Computed properties of WVMo2Se8 (Cm)

WVMo2Se8 was derived from WV3Se8 (Cm; itself a constructed crystal) by replacing 66.7% of the V by Mo in an ordered pattern.

The geometry is from rev-vdW-DF2 (VASP, 500 eV cutoff) under symmetry constraints.

Computing times, on virtual CPUs of a shared Intel Xeon server
Method | k-points | One run
rev-vdW-DF2 (VASP) | 9×9×3 | not given
r2SCAN+D3(BJ) (GPAW) | 9×9×3 | 10 min on 8 CPUs
v2-sregTM (VASP) | 9×9×3 | not given
One run is the wall time to compute the 12-atom cell from scratch, at fixed geometry with those k-points, plus any analysis of its bands, orbitals and charges, which differs between methods.

The density of states is a broadened average over interpolated bands, and can be 20% or more from the value at the Fermi level itself.

The crystal is monoclinic (Cm). Its primitive cell in extended XYZ format, in Å:
12
Lattice="0 -3.3125 0 -6.4189 1.6563 0.1401 1.4871 0 -11.4213" pbc="T T T"
Mo -0.003 0 -0.012
Mo 0.742 0 -5.758
V 0.375 -1.656 -2.901
Se -1.105 0 -4.016
Se -0.423 0 -9.755
Se -3.892 0 -6.324
Se -4.677 0 -0.67
Se -1.486 -1.656 -1.231
Se -0.802 -1.656 -6.902
Se -3.527 -1.656 -9.18
Se -4.337 -1.656 -3.467
W 1.111 -1.656 -8.577

Its rev-vdW-DF2 energy of mixing from WV3Se8 and WMo3Se8 in the Cm structure is +6 meV/atom.

Property | rev-vdW-DF2
Formation energy (eV/atom) | −0.649
Volume per atom (Å³) | 20.18
Density of states within 0.4 eV of E_F (states/eV per atom) | 0.38

It has no band gap in rev-vdW-DF2, and the states at the Fermi level are mainly V d, Mo d and Se p.